Relaxed structures from a DFT study of these cases:
- (3-aminopropyl)triethoxysilane adsorbed on amorphous HfO2 with 6.7 OH per nm²
- the reaction APTES → Si(OEt)2(C3H8N)* + OEt* (with further changes of bonds; APTES = (3-aminopropyl)triethoxysilane) on amorphous HfO2 with 6.7 OH per nm²
- the reaction O-H* + APTES → O-Si(OEt)2(C3H8N)* + EtOH (APTES = (3-aminopropyl)triethoxysilane) on amorphous HfO2 with 6.7 OH per nm²
- the reaction APTES → C9H22NO3Si* + H* (by N-H scission; APTES = (3-aminopropyl)triethoxysilane) on amorphous HfO2 with 6.7 OH per nm²

They can include metastable forms and reference structures, such as a clean host or a free molecule. Learned potentials proposed many of the starting structures, and made any amorphous part.

A slab (C9H37Hf28NO66Si), relaxed in r2SCAN+rVV10 with the first 49 atoms held:
142
Lattice="11.0452 0 0 -0.3012 10.8186 0 0 0 35" pbc="T T F"
H 3.936 6.808 6
O 4.147 7.473 6.655
H 0.503 1.544 7.021
H 2.618 3.776 7.005
O 1.034 0.885 7.479
O 1.971 3.436 7.627
H 6.892 8.544 7.691
O 1.544 9.102 7.869
O 9.528 8.735 8.066
Hf 3.057 7.979 8.209
H 4.377 10.627 8.22
O 2.018 6.307 8.3
O 4.565 9.685 8.311
O 6.901 8.257 8.61
Hf -0.088 9.996 8.559
O 10.165 4.413 8.75
Hf 2.333 1.742 8.914
O 4.261 1.958 8.916
Hf 1.026 4.792 8.981
H 6.879 6.044 8.958
O 9.872 0.572 9.287
O 6.962 5.309 9.578
O 7.571 2.533 9.751
Hf 8.725 8.243 9.782
O 1.72 0.124 9.932
Hf 5.617 9.168 10.042
O 1.548 3.061 10.13
Hf 8.717 4.309 10.109
O 3.958 7.954 10.117
Hf 5.618 2.347 10.356
O 9.403 6.454 10.389
O 10.53 9.066 10.431
O 5.564 0.263 10.567
Hf 8.797 1.012 10.78
O 7.66 9.826 10.836
O 0.983 5.385 10.872
O 5.046 4.194 10.951
O 6.887 7.56 10.973
O 9.74 2.813 11.216
Hf 6.206 5.764 11.69
O 1.466 8.172 11.661
Hf 0.733 10.249 11.7
Hf -0.152 6.857 11.828
Hf 0.517 3.438 11.92
O 7.726 4.499 11.956
O 4.279 2.079 12.061
O 6.846 1.814 12.203
Hf 3.387 7.977 12.179
O 5.192 9.052 12.168
O 9.982 0.168 12.247
O 0.999 1.489 12.346
O 4.165 6.115 12.343
Hf 5.176 0.303 12.634
O 10.289 5.038 12.595
O 2.79 10.172 12.564
Hf 4.035 3.985 12.786
O 9.41 8.107 12.788
Hf 7.381 8.661 12.76
O 2.085 3.926 13.164
O 6.75 6.865 13.448
O 6.702 10.444 13.49
Hf 7.477 3.151 13.605
O 5.777 4.275 13.626
O 0.452 9.908 13.728
O 0.412 6.873 13.899
Hf 10.787 1.065 13.978
O 8.858 1.728 14.224
O -0.07 3.152 14.233
O 3.072 8.1 14.271
O 4.45 0.107 14.53
Hf 10.209 5.157 14.577
Hf 10.144 8.607 14.736
O 8.274 4.695 14.833
Hf 2.24 10.107 14.762
O 7.947 8.761 14.88
H 5.756 4.892 14.998
H 4.718 8.047 15.026
Hf 7.911 0.149 15.132
O 1.568 1.219 15.078
O 6.563 1.877 15.06
O 3.196 5.215 15.095
O 3.898 2.858 15.178
Hf 1.852 3.335 15.154
Hf 1.898 6.788 15.369
O 9.63 10.534 15.386
Hf 7.406 6.689 15.468
O 9.473 6.848 15.552
O 5.415 8.031 15.724
O 0.737 5.059 15.818
O 5.849 5.292 15.933
O 0.999 8.62 15.859
Hf 4.916 1.363 16.041
H 4.952 7.64 16.48
H 9.64 2.595 16.59
O 3.121 10.7 16.708
O 6.224 10.745 16.702
H 5.963 9.818 16.819
Hf 4.151 4.642 16.874
O 2.385 3.475 17.208
O 3.051 6.574 17.166
H 2.509 10.817 17.441
H 8.923 1.239 17.497
N 7.363 7.051 17.514
C 9.374 2.234 17.585
O 5.084 2.782 17.563
H 8.958 8.38 17.63
H 1.656 3.667 17.831
H 9.21 5.483 17.892
H 0.318 1.531 18.01
H 8.615 2.905 17.991
H 2.874 6.963 18.025
H 10.709 6.334 18.089
H 6.657 6.61 18.098
C 8.257 7.87 18.304
H 5.463 2.911 18.435
C 10.585 2.13 18.491
O 4.788 5.141 18.71
C 9.861 5.932 18.655
O 0.119 3.41 18.765
H 7.723 8.67 18.844
H 4.543 5.861 19.289
C 9.076 7.063 19.324
H 10.315 1.647 19.435
H 7.603 4.434 19.369
Si 10.447 4.55 19.718
H 7.415 1.975 19.791
H 9.75 7.738 19.863
H 8.379 6.663 20.07
C 7.816 4.026 20.365
H 6.037 2.838 20.518
C 7.121 2.696 20.557
O 9.22 3.878 20.572
O 0.581 4.964 20.77
H 7.436 4.749 21.095
H 7.369 2.275 21.532
H 10.338 6.128 21.927
C 0.302 5.697 21.962
H 1.01 6.53 22.011
H 10.763 3.986 23.12
H 1.443 4.371 23.21
C 0.441 4.8 23.172
H 0.269 5.365 24.09

A slab (C9H37Hf28NO66Si), relaxed in r2SCAN+rVV10 with the first 49 atoms held:
142
Lattice="11.0452 0 0 -0.3012 10.8186 0 0 0 35" pbc="T T F"
H 3.936 6.808 6
O 4.146 7.474 6.655
H 0.503 1.544 7.021
H 2.618 3.776 7.005
O 1.034 0.885 7.479
O 1.971 3.436 7.627
H 6.892 8.544 7.691
O 1.544 9.102 7.87
O 9.528 8.735 8.066
Hf 3.057 7.979 8.209
H 4.377 10.627 8.22
O 2.018 6.307 8.3
O 4.565 9.685 8.312
O 6.901 8.256 8.61
Hf -0.088 9.996 8.558
O 10.165 4.413 8.75
Hf 2.333 1.742 8.914
O 4.261 1.958 8.916
Hf 1.026 4.792 8.981
H 6.879 6.044 8.958
O 9.872 0.572 9.287
O 6.962 5.309 9.578
O 7.57 2.533 9.751
Hf 8.725 8.243 9.782
O 1.72 0.124 9.932
Hf 5.617 9.168 10.042
O 1.548 3.061 10.13
Hf 8.717 4.309 10.109
O 3.958 7.954 10.117
Hf 5.618 2.347 10.356
O 9.403 6.454 10.39
O 10.53 9.066 10.431
O 5.564 0.263 10.567
Hf 8.797 1.012 10.78
O 7.66 9.826 10.836
O 0.983 5.385 10.872
O 5.046 4.194 10.951
O 6.887 7.56 10.973
O 9.74 2.813 11.216
Hf 6.206 5.764 11.69
O 1.466 8.172 11.661
Hf 0.732 10.249 11.7
Hf -0.152 6.857 11.828
Hf 0.517 3.438 11.92
O 7.726 4.499 11.956
O 4.279 2.08 12.061
O 6.846 1.814 12.203
Hf 3.387 7.977 12.179
O 5.192 9.052 12.168
O 9.97 0.167 12.255
O 0.986 1.482 12.343
O 4.157 6.111 12.328
Hf 5.175 0.306 12.637
O 10.297 5.036 12.6
O 2.794 10.169 12.563
Hf 4.016 4.008 12.751
O 9.413 8.092 12.792
Hf 7.378 8.658 12.763
O 2.084 3.858 13.169
O 6.727 6.866 13.449
O 6.697 10.441 13.5
Hf 7.471 3.14 13.616
O 5.748 4.23 13.621
O 0.455 9.904 13.725
O 0.423 6.859 13.902
Hf 10.788 1.066 13.986
O 8.857 1.73 14.244
O -0.071 3.155 14.252
O 3.093 8.096 14.266
O 4.442 0.14 14.53
Hf 10.216 5.148 14.585
Hf 10.155 8.594 14.735
O 8.274 4.707 14.807
Hf 2.247 10.106 14.755
H 5.746 4.9 14.94
O 7.952 8.754 14.868
O 3.185 5.161 15.032
H 4.812 8.084 15.045
Hf 7.92 0.138 15.14
O 1.574 1.21 15.076
O 6.565 1.862 15.088
Hf 1.85 3.335 15.178
O 3.872 2.829 15.368
Hf 1.93 6.782 15.367
O 9.633 10.52 15.371
Hf 7.427 6.697 15.482
O 9.487 6.842 15.583
O 0.742 5.066 15.848
O 5.435 8.011 15.803
O 1.013 8.609 15.843
O 5.848 5.291 15.877
Hf 4.945 1.314 16.103
H 4.879 7.558 16.461
O 3.131 10.658 16.716
O 6.24 10.694 16.709
Hf 4.203 4.582 16.832
H 5.999 9.759 16.824
O 3.151 6.56 17.089
O 2.33 3.56 17.278
H 0.144 10.742 17.26
H 8.39 4.529 17.484
N 7.379 6.962 17.529
H 2.517 10.709 17.454
O 5.177 2.775 17.609
H 1.657 4.103 17.701
H 10.057 4.801 17.947
H 6.5 6.741 17.996
H 3.174 6.858 18.003
H 9.365 7.31 18.041
H 6.006 2.819 18.123
C -0.067 10.636 18.322
O 10.124 1.939 18.379
C 9.061 4.578 18.352
H 10.05 10.068 18.422
C 8.42 7.043 18.529
O 4.689 5.323 18.645
H 0.731 10.052 18.791
H 1.063 1.723 18.863
H 7.538 10.479 18.923
C 0.124 1.169 18.982
O 7.524 2.343 19.1
Si 9.069 2.921 19.158
H 5.169 4.775 19.269
C 8.608 5.716 19.274
H 8.212 7.829 19.272
H 5.979 1.165 19.69
H 7.657 5.455 19.756
C 7.797 0.043 19.943
C 7.014 1.337 19.994
H 10.976 1.059 20.055
H 9.333 5.859 20.084
H 8.813 0.181 20.317
H 0.396 3.448 20.55
H 7.006 10.115 20.571
O 9.426 2.955 20.761
H 7.009 1.746 21.009
C 10.633 3.496 21.293
H 10.471 4.552 21.53
H 0.165 1.684 22.309
C -0.023 2.734 22.539
H 0.882 3.159 22.978
H 10.22 2.785 23.276

A slab (C7H31Hf28NO65Si), relaxed in r2SCAN+rVV10 with the first 49 atoms held:
133
Lattice="11.0452 0 0 -0.3012 10.8186 0 0 0 35" pbc="T T F"
H 3.936 6.808 6
O 4.147 7.473 6.655
H 0.503 1.544 7.021
H 2.618 3.776 7.005
O 1.034 0.885 7.479
O 1.971 3.436 7.627
H 6.892 8.544 7.691
O 1.544 9.102 7.869
O 9.528 8.735 8.066
Hf 3.057 7.979 8.209
H 4.377 10.627 8.22
O 2.018 6.307 8.3
O 4.565 9.685 8.311
O 6.901 8.257 8.61
Hf -0.088 9.996 8.559
O 10.165 4.413 8.75
Hf 2.333 1.742 8.914
O 4.261 1.958 8.916
Hf 1.026 4.792 8.981
H 6.879 6.044 8.958
O 9.872 0.572 9.287
O 6.962 5.309 9.578
O 7.571 2.533 9.751
Hf 8.725 8.243 9.782
O 1.72 0.124 9.932
Hf 5.617 9.168 10.042
O 1.548 3.061 10.13
Hf 8.717 4.309 10.109
O 3.958 7.954 10.117
Hf 5.618 2.347 10.356
O 9.403 6.454 10.389
O 10.53 9.066 10.431
O 5.564 0.263 10.567
Hf 8.797 1.012 10.78
O 7.66 9.826 10.836
O 0.983 5.385 10.872
O 5.046 4.194 10.951
O 6.887 7.56 10.973
O 9.74 2.813 11.216
Hf 6.206 5.764 11.69
O 1.466 8.172 11.661
Hf 0.733 10.249 11.7
Hf -0.152 6.857 11.828
Hf 0.517 3.438 11.92
O 7.726 4.499 11.956
O 4.279 2.079 12.061
O 6.846 1.814 12.203
Hf 3.387 7.977 12.179
O 5.192 9.052 12.168
O 9.97 0.167 12.243
O 0.994 1.484 12.343
O 4.179 6.117 12.339
O 2.784 10.163 12.536
Hf 5.191 0.301 12.636
O 10.283 5.04 12.583
Hf 4.036 3.988 12.791
O 9.4 8.1 12.811
Hf 7.367 8.695 12.779
O 2.081 3.918 13.146
O 6.765 6.873 13.49
O 6.693 10.457 13.536
Hf 7.47 3.129 13.604
O 5.788 4.289 13.618
O 0.447 9.899 13.719
O 0.412 6.855 13.903
Hf 10.767 1.059 13.962
O -0.084 3.154 14.197
O 8.848 1.73 14.266
O 3.012 8.118 14.253
O 4.387 0.153 14.491
Hf 10.239 5.145 14.564
Hf 10.158 8.592 14.742
Hf 2.236 10.077 14.734
O 8.288 4.703 14.844
H 5.738 4.981 14.928
O 7.913 8.728 14.918
O 3.186 5.235 15.025
O 1.529 1.232 15.083
O 6.53 1.896 15.061
O 3.88 2.893 15.146
Hf 1.843 3.32 15.12
Hf 7.912 0.162 15.241
O 9.635 10.503 15.338
Hf 7.488 6.648 15.417
Hf 1.92 6.805 15.369
O 9.518 6.82 15.601
O 0.737 5.026 15.824
O 5.83 5.404 15.858
O 0.972 8.62 15.864
Hf 4.871 1.36 16.014
O 6.015 10.676 16.593
O 3.049 10.733 16.699
Hf 4.158 4.666 16.798
H 9.591 1.547 17.125
H 5.74 9.898 17.117
O 2.348 3.521 17.204
O 2.973 6.475 17.174
H 2.662 0.134 17.334
N 8.611 1.314 17.259
H 8.098 2.191 17.315
O 7.226 7.261 17.323
H 8.62 9.588 17.353
O 5.038 2.759 17.542
H 1.678 4.091 17.6
H 3.016 6.887 18.038
C 8.795 9.974 18.362
H 9.883 10.081 18.433
C 8.441 0.524 18.499
H 5.202 3.018 18.454
O 5.461 8.792 18.469
H 7.369 0.408 18.651
O 4.714 5.04 18.671
Si 6.839 7.921 18.716
H 3.467 9.02 18.758
H 5.069 5.802 19.144
H 4.853 0.374 19.265
H 8.85 1.05 19.371
C 4.38 9.048 19.362
C 8.257 8.951 19.372
H 9.05 8.237 19.625
H 8.248 5.858 19.73
O 6.422 6.847 19.898
C 4.514 10.405 20.021
H 4.334 8.253 20.114
H 6.861 4.876 20.2
C 7.342 5.846 20.349
H 7.984 9.435 20.318
H 5.421 10.458 20.627
H 3.657 10.596 20.67
C 7.682 6.071 21.805
H 8.168 7.038 21.945
H 8.356 5.291 22.165
H 6.776 6.052 22.412

A slab (C7H31Hf28NO65Si), relaxed in r2SCAN+rVV10 with the first 49 atoms held:
133
Lattice="11.0452 0 0 -0.3012 10.8186 0 0 0 35" pbc="T T F"
H 3.936 6.808 6
O 4.146 7.474 6.655
H 0.503 1.544 7.021
H 2.618 3.776 7.005
O 1.034 0.885 7.479
O 1.971 3.436 7.627
H 6.892 8.544 7.691
O 1.544 9.102 7.87
O 9.528 8.735 8.066
Hf 3.057 7.979 8.209
H 4.377 10.627 8.22
O 2.018 6.307 8.3
O 4.565 9.685 8.312
O 6.901 8.256 8.61
Hf -0.088 9.996 8.558
O 10.165 4.413 8.75
Hf 2.333 1.742 8.914
O 4.261 1.958 8.916
Hf 1.026 4.792 8.981
H 6.879 6.044 8.958
O 9.872 0.572 9.287
O 6.962 5.309 9.578
O 7.57 2.533 9.751
Hf 8.725 8.243 9.782
O 1.72 0.124 9.932
Hf 5.617 9.168 10.042
O 1.548 3.061 10.13
Hf 8.717 4.309 10.109
O 3.958 7.954 10.117
Hf 5.618 2.347 10.356
O 9.403 6.454 10.39
O 10.53 9.066 10.431
O 5.564 0.263 10.567
Hf 8.797 1.012 10.78
O 7.66 9.826 10.836
O 0.983 5.385 10.872
O 5.046 4.194 10.951
O 6.887 7.56 10.973
O 9.74 2.813 11.216
Hf 6.206 5.764 11.69
O 1.466 8.172 11.661
Hf 0.732 10.249 11.7
Hf -0.152 6.857 11.828
Hf 0.517 3.438 11.92
O 7.726 4.499 11.956
O 4.279 2.08 12.061
O 6.846 1.814 12.203
Hf 3.387 7.977 12.179
O 5.192 9.052 12.168
O 9.967 0.166 12.245
O 0.991 1.483 12.342
O 4.179 6.116 12.339
O 2.785 10.165 12.537
Hf 5.189 0.3 12.638
O 10.284 5.039 12.583
Hf 4.035 3.99 12.788
O 9.4 8.1 12.81
Hf 7.367 8.697 12.778
O 2.082 3.91 13.145
O 6.764 6.874 13.489
O 6.693 10.457 13.536
Hf 7.469 3.127 13.605
O 5.786 4.284 13.619
O 0.448 9.898 13.719
O 0.412 6.856 13.901
Hf 10.767 1.059 13.963
O -0.084 3.154 14.201
O 8.849 1.729 14.268
O 3.015 8.118 14.251
O 4.388 0.154 14.495
Hf 10.24 5.146 14.564
Hf 10.16 8.591 14.741
Hf 2.237 10.079 14.735
O 8.287 4.704 14.842
H 5.741 4.976 14.924
O 7.914 8.729 14.916
O 3.184 5.226 15.017
O 1.531 1.232 15.081
O 6.532 1.892 15.068
Hf 1.843 3.321 15.123
Hf 7.913 0.16 15.241
O 3.88 2.889 15.162
O 9.637 10.503 15.34
Hf 7.487 6.648 15.414
Hf 1.925 6.804 15.367
O 9.516 6.82 15.6
O 0.74 5.03 15.824
O 5.832 5.402 15.855
O 0.975 8.618 15.863
Hf 4.873 1.356 16.023
O 6.017 10.665 16.597
O 3.045 10.736 16.703
Hf 4.16 4.663 16.793
H 9.585 1.555 17.13
H 5.755 9.869 17.098
O 2.346 3.528 17.208
O 2.99 6.48 17.16
H 2.654 0.143 17.331
N 8.607 1.312 17.263
H 8.084 2.184 17.317
O 7.209 7.268 17.316
H 8.649 9.593 17.362
O 5.044 2.759 17.549
H 1.679 4.102 17.603
H 3.095 6.956 17.986
C 8.817 9.98 18.371
H 9.903 10.102 18.445
C 8.446 0.523 18.505
H 5.214 3.02 18.459
O 5.496 8.802 18.516
H 7.374 0.396 18.658
O 4.729 5.047 18.662
Si 6.877 7.918 18.726
H 2.864 8.943 18.779
H 5.051 5.827 19.128
H 7.41 5.083 19.298
H 4.71 10.53 19.279
H 8.849 1.055 19.376
C 8.292 8.951 19.382
H 9.09 8.242 19.629
C 4.79 9.473 19.559
C 3.413 8.869 19.721
O 6.483 6.825 19.902
H 3.492 7.821 20.023
C 7.337 5.713 20.192
H 8.023 9.428 20.331
H 8.343 6.076 20.437
H 2.848 9.4 20.49
H 5.351 9.414 20.499
H 5.76 4.572 21.089
C 6.757 4.932 21.347
H 7.391 4.073 21.577
H 6.686 5.557 22.238

A slab (C9H37Hf28NO66Si), relaxed in r2SCAN+rVV10 with the first 49 atoms held:
142
Lattice="11.0452 0 0 -0.3012 10.8186 0 0 0 35" pbc="T T F"
H 3.936 6.808 6
O 4.147 7.473 6.655
H 0.503 1.544 7.021
H 2.618 3.776 7.005
O 1.034 0.885 7.479
O 1.971 3.436 7.627
H 6.892 8.544 7.691
O 1.544 9.102 7.869
O 9.528 8.735 8.066
Hf 3.057 7.979 8.209
H 4.377 10.627 8.22
O 2.018 6.307 8.3
O 4.565 9.685 8.311
O 6.901 8.257 8.61
Hf -0.088 9.996 8.559
O 10.165 4.413 8.75
Hf 2.333 1.742 8.914
O 4.261 1.958 8.916
Hf 1.026 4.792 8.981
H 6.879 6.044 8.958
O 9.872 0.572 9.287
O 6.962 5.309 9.578
O 7.571 2.533 9.751
Hf 8.725 8.243 9.782
O 1.72 0.124 9.932
Hf 5.617 9.168 10.042
O 1.548 3.061 10.13
Hf 8.717 4.309 10.109
O 3.958 7.954 10.117
Hf 5.618 2.347 10.356
O 9.403 6.454 10.389
O 10.53 9.066 10.431
O 5.564 0.263 10.567
Hf 8.797 1.012 10.78
O 7.66 9.826 10.836
O 0.983 5.385 10.872
O 5.046 4.194 10.951
O 6.887 7.56 10.973
O 9.74 2.813 11.216
Hf 6.206 5.764 11.69
O 1.466 8.172 11.661
Hf 0.733 10.249 11.7
Hf -0.152 6.857 11.828
Hf 0.517 3.438 11.92
O 7.726 4.499 11.956
O 4.279 2.079 12.061
O 6.846 1.814 12.203
Hf 3.387 7.977 12.179
O 5.192 9.052 12.168
O 9.959 0.166 12.254
O 0.989 1.48 12.34
O 4.177 6.113 12.338
O 2.791 10.16 12.533
Hf 5.179 0.297 12.636
O 10.29 5.043 12.583
Hf 4.031 3.987 12.783
O 9.398 8.091 12.798
Hf 7.37 8.723 12.764
O 2.083 3.913 13.162
O 6.728 6.901 13.473
O 6.675 10.465 13.549
Hf 7.483 3.118 13.612
O 5.786 4.245 13.611
O 0.45 9.898 13.719
O 0.388 6.866 13.92
Hf 10.775 1.059 13.974
O -0.083 3.16 14.192
O 8.854 1.717 14.287
O 3.009 8.121 14.255
O 4.369 0.211 14.486
Hf 10.226 5.149 14.564
Hf 10.153 8.586 14.741
Hf 2.238 10.087 14.737
O 8.281 4.708 14.777
H 5.815 4.849 14.926
O 7.946 8.758 14.87
O 3.209 5.246 15.038
O 1.539 1.237 15.079
Hf 1.854 3.323 15.142
O 6.578 1.896 15.162
O 3.878 2.879 15.186
Hf 7.934 0.146 15.254
Hf 7.423 6.692 15.368
Hf 1.915 6.81 15.383
O 9.659 10.499 15.361
O 9.463 6.824 15.638
O 0.737 5.037 15.823
O 5.901 5.295 15.847
O 0.971 8.621 15.87
Hf 4.883 1.355 16.049
H 10.494 2.355 16.55
O 5.974 10.565 16.559
H 5.803 9.626 16.742
O 3.062 10.704 16.691
Hf 4.188 4.714 16.803
H 8.365 3.418 16.987
O 6.65 7.609 16.987
O 2.377 3.584 17.232
O 2.887 6.452 17.213
H 9.64 4.517 17.426
H 2.419 10.8 17.398
H 6.029 7.08 17.517
N 8.503 0.666 17.562
C 10.219 2.457 17.605
O 5.029 2.838 17.571
H 1.707 4.19 17.573
C 9.17 3.571 17.718
H 10.546 0.354 17.818
H 7.771 1.267 17.938
H 7.969 10.565 17.933
H 3.148 6.944 17.995
C 9.801 1.092 18.12
H 0.083 2.741 18.141
H 9.528 6.77 18.068
H 5.746 2.903 18.223
O 4.938 5.619 18.45
H 5.769 5.364 18.87
H 9.752 1.111 19.216
C 9.582 6.814 19.157
O 7.13 2.766 19.442
Si 8.376 3.853 19.355
H 7.513 7.328 19.397
H 9.952 7.806 19.43
O 7.652 5.31 19.511
H 10.315 6.081 19.506
C 8.223 6.598 19.788
H 6.041 1.357 20.422
H 4.7 3.474 20.375
O 9.456 3.59 20.553
C 6.5 2.322 20.655
H 8.276 6.712 20.877
C 5.456 3.303 21.142
H 7.273 2.148 21.412
H 5.905 4.267 21.388
C 9.417 4.137 21.868
H 9.972 5.082 21.87
H 4.967 2.909 22.035
H 8.384 4.363 22.16
H 0.023 2.939 22.534
C 10.043 3.159 22.834
H 9.484 2.222 22.851
H 10.056 3.574 23.843
